Relaxed structures from a DFT study of EtSH adsorbed on bare InP(110)

They can include metastable forms and reference structures, such as a clean host or a free molecule. Learned potentials proposed many of the starting structures, and made any amorphous part.

A slab (C2H6In30P30S), relaxed in r2SCAN+rVV10 with the first 24 atoms held:
69
Lattice="12.4857 0 0 0 11.7716 0 0 0 30" pbc="T T F"
P 2.082 1.655 5
P 6.243 1.657 5.001
P 10.404 1.655 5
P 2.081 7.543 5.002
P 6.243 7.545 5.001
P 10.405 7.543 5.002
In 0 0.414 5.651
In 4.163 0.413 5.651
In 8.323 0.413 5.651
In 0 6.3 5.651
In 4.162 6.301 5.651
In 8.323 6.301 5.651
In 2.083 2.927 7.23
In 6.243 2.928 7.231
In 10.403 2.927 7.23
In 2.08 8.813 7.234
In 6.243 8.815 7.232
In 10.406 8.813 7.234
P 0 4.403 7.308
P 4.162 4.407 7.311
P 8.323 4.407 7.311
P 0 10.293 7.313
P 4.161 10.292 7.313
P 8.325 10.292 7.313
In 0.001 0.009 9.394
In 4.165 0.013 9.397
In 8.325 0.007 9.394
P 2.081 1.505 9.384
P 6.248 1.506 9.387
P 10.405 1.509 9.392
In 4.164 5.897 9.384
In 8.322 5.895 9.391
In 12.481 5.894 9.385
P 2.079 7.389 9.387
P 6.243 7.395 9.389
P 10.403 7.396 9.394
P 4.169 4.381 11.444
In 2.089 2.907 11.547
In 10.398 2.938 11.544
P 0.007 4.4 11.458
P 8.31 4.404 11.468
In 2.1 8.825 11.526
In 6.229 8.827 11.535
In 10.407 8.825 11.546
P 0.007 10.296 11.484
P 4.162 10.316 11.471
P 8.321 10.295 11.481
In 6.239 2.891 11.564
In 8.305 0.423 13.143
In 12.478 0.445 13.124
In 4.184 6.262 13.094
In 8.334 6.3 13.122
In 12.476 6.289 13.112
In 4.145 0.277 13.333
P 2.101 7.506 13.741
P 2.072 1.673 13.772
P 6.227 1.651 13.79
P 10.392 1.667 13.776
P 6.24 7.534 13.765
P 10.412 7.547 13.782
H 3.998 9.234 14.875
H 1.709 10.242 15.1
S 4.053 10.421 15.525
C 2.287 10.481 15.995
H 2.105 11.524 16.257
H 2.164 8.499 16.833
C 1.972 9.53 17.131
H 0.915 9.614 17.392
H 2.567 9.757 18.016

A slab (C2H6In30P30S), relaxed in r2SCAN+rVV10 with the first 24 atoms held:
69
Lattice="12.4857 0 0 0 11.7716 0 0 0 30" pbc="T T F"
P 2.082 1.655 5
P 6.243 1.657 5.001
P 10.404 1.655 5
P 2.081 7.543 5.002
P 6.243 7.545 5.001
P 10.405 7.543 5.002
In 0 0.414 5.651
In 4.163 0.413 5.651
In 8.323 0.413 5.651
In 0 6.3 5.651
In 4.162 6.301 5.651
In 8.323 6.301 5.651
In 2.083 2.927 7.23
In 6.243 2.928 7.231
In 10.403 2.927 7.23
In 2.08 8.813 7.234
In 6.243 8.815 7.232
In 10.406 8.813 7.234
P 0 4.403 7.308
P 4.162 4.407 7.311
P 8.323 4.407 7.311
P 0 10.293 7.313
P 4.161 10.292 7.313
P 8.325 10.292 7.313
In 0 0.013 9.393
In 4.159 0.019 9.391
In 8.324 0.013 9.391
P 2.078 1.512 9.39
P 6.244 1.51 9.388
P 10.404 1.513 9.393
In 0.001 5.889 9.389
In 4.161 5.892 9.389
In 8.327 5.892 9.391
P 2.08 7.388 9.387
P 6.245 7.387 9.384
P 10.407 7.392 9.393
In 10.408 2.938 11.548
P 0.013 4.402 11.468
P 4.162 4.391 11.461
P 8.312 4.403 11.471
In 2.092 8.824 11.529
In 6.226 8.83 11.516
In 10.409 8.825 11.54
P 0.005 10.299 11.477
P 4.159 10.31 11.452
P 8.322 10.293 11.472
In 2.09 2.898 11.569
In 6.233 2.901 11.561
In 0.02 0.425 13.144
In 8.332 0.427 13.124
In 4.143 6.284 13.106
In 8.344 6.302 13.119
In 12.483 6.302 13.115
In 4.169 0.252 13.325
P 6.233 7.528 13.743
P 2.102 1.648 13.789
P 6.247 1.645 13.779
P 10.413 1.66 13.777
P 2.081 7.546 13.767
P 10.409 7.554 13.78
H 4.952 9.327 14.833
S 4.165 10.288 15.409
H 6.298 11.304 15.879
H 4.569 1.237 16.485
C 5.441 11.028 16.494
C 4.857 0.464 17.2
H 5.74 10.249 17.196
H 3.982 0.194 17.791
H 5.606 0.891 17.868

A slab (C2H6In30P30S), relaxed in r2SCAN+rVV10 with the first 24 atoms held:
69
Lattice="12.4857 0 0 0 11.7716 0 0 0 30" pbc="T T F"
P 2.082 1.655 5
P 6.243 1.657 5.001
P 10.404 1.655 5
P 2.081 7.543 5.002
P 6.243 7.545 5.001
P 10.405 7.543 5.002
In 0 0.414 5.651
In 4.163 0.413 5.651
In 8.323 0.413 5.651
In 0 6.3 5.651
In 4.162 6.301 5.651
In 8.323 6.301 5.651
In 2.083 2.927 7.23
In 6.243 2.928 7.231
In 10.403 2.927 7.23
In 2.08 8.813 7.234
In 6.243 8.815 7.232
In 10.406 8.813 7.234
P 0 4.403 7.308
P 4.162 4.407 7.311
P 8.323 4.407 7.311
P 0 10.293 7.313
P 4.161 10.292 7.313
P 8.325 10.292 7.313
In 4.163 0.011 9.384
In 8.32 0.009 9.392
In 12.478 0.013 9.388
P 2.078 1.504 9.385
P 6.242 1.51 9.389
P 10.399 1.513 9.393
In -0.001 5.89 9.391
In 4.164 5.898 9.396
In 8.323 5.893 9.394
P 2.078 7.388 9.384
P 6.246 7.392 9.387
P 10.405 7.392 9.393
P 4.166 10.266 11.443
In 2.098 2.939 11.524
In 6.226 2.942 11.536
In 10.404 2.939 11.545
P 0.004 4.41 11.483
P 4.159 4.43 11.47
P 8.318 4.41 11.481
In 2.085 8.794 11.545
In 10.395 8.824 11.544
P 0.003 10.286 11.457
P 8.306 10.289 11.469
In 6.236 8.774 11.565
In 4.182 0.375 13.093
In 8.33 0.414 13.122
In 12.471 0.403 13.112
In 8.3 6.309 13.144
In 12.473 6.332 13.121
In 4.137 6.162 13.333
P 2.098 1.618 13.738
P 6.236 1.649 13.765
P 10.409 1.661 13.782
P 6.221 7.534 13.792
P 2.066 7.562 13.769
P 10.387 7.553 13.777
H 3.948 3.343 14.862
H 1.673 4.363 15.071
S 4.013 4.526 15.518
C 2.243 4.6 15.972
H 2.064 5.645 16.23
H 2.101 2.62 16.812
C 1.91 3.652 17.105
H 0.85 3.742 17.353
H 2.495 3.878 17.997

A slab (C2H6In30P30S), relaxed in r2SCAN+rVV10 with the first 24 atoms held:
69
Lattice="12.4857 0 0 0 11.7716 0 0 0 30" pbc="T T F"
P 2.082 1.655 5
P 6.243 1.657 5.001
P 10.404 1.655 5
P 2.081 7.543 5.002
P 6.243 7.545 5.001
P 10.405 7.543 5.002
In 0 0.414 5.651
In 4.163 0.413 5.651
In 8.323 0.413 5.651
In 0 6.3 5.651
In 4.162 6.301 5.651
In 8.323 6.301 5.651
In 2.083 2.927 7.23
In 6.243 2.928 7.231
In 10.403 2.927 7.23
In 2.08 8.813 7.234
In 6.243 8.815 7.232
In 10.406 8.813 7.234
P 0 4.403 7.308
P 4.162 4.407 7.311
P 8.323 4.407 7.311
P 0 10.293 7.313
P 4.161 10.292 7.313
P 8.325 10.292 7.313
In 0.002 0.01 9.392
In 4.16 0.011 9.385
In 8.329 0.012 9.388
P 2.081 1.51 9.389
P 6.245 1.504 9.386
P 10.408 1.513 9.393
In 4.159 5.899 9.396
In 8.323 5.894 9.393
In 12.484 5.89 9.391
P 2.075 7.391 9.388
P 6.243 7.391 9.384
P 10.405 7.393 9.393
P 4.155 10.268 11.445
In 2.095 2.942 11.535
In 6.224 2.941 11.524
In 10.403 2.939 11.545
P 0.003 4.409 11.48
P 4.162 4.43 11.469
P 8.317 4.411 11.483
In 6.236 8.793 11.548
In 10.412 8.824 11.544
P 0.015 10.29 11.469
P 8.317 10.287 11.46
In 2.086 8.776 11.565
In 4.139 0.378 13.095
In 8.335 0.405 13.114
In 12.476 0.414 13.121
In 0.02 6.309 13.143
In 8.333 6.331 13.123
In 4.182 6.16 13.333
P 6.223 1.622 13.741
P 2.084 1.65 13.765
P 10.398 1.663 13.782
P 2.099 7.535 13.791
P 6.253 7.559 13.772
P 10.419 7.553 13.777
H 4.382 3.338 14.854
H 6.633 4.391 15.13
S 4.279 4.518 15.513
C 6.034 4.618 16.015
H 6.191 5.665 16.278
H 6.18 2.64 16.859
C 6.348 3.675 17.158
H 7.398 3.78 17.437
H 5.734 3.892 18.032
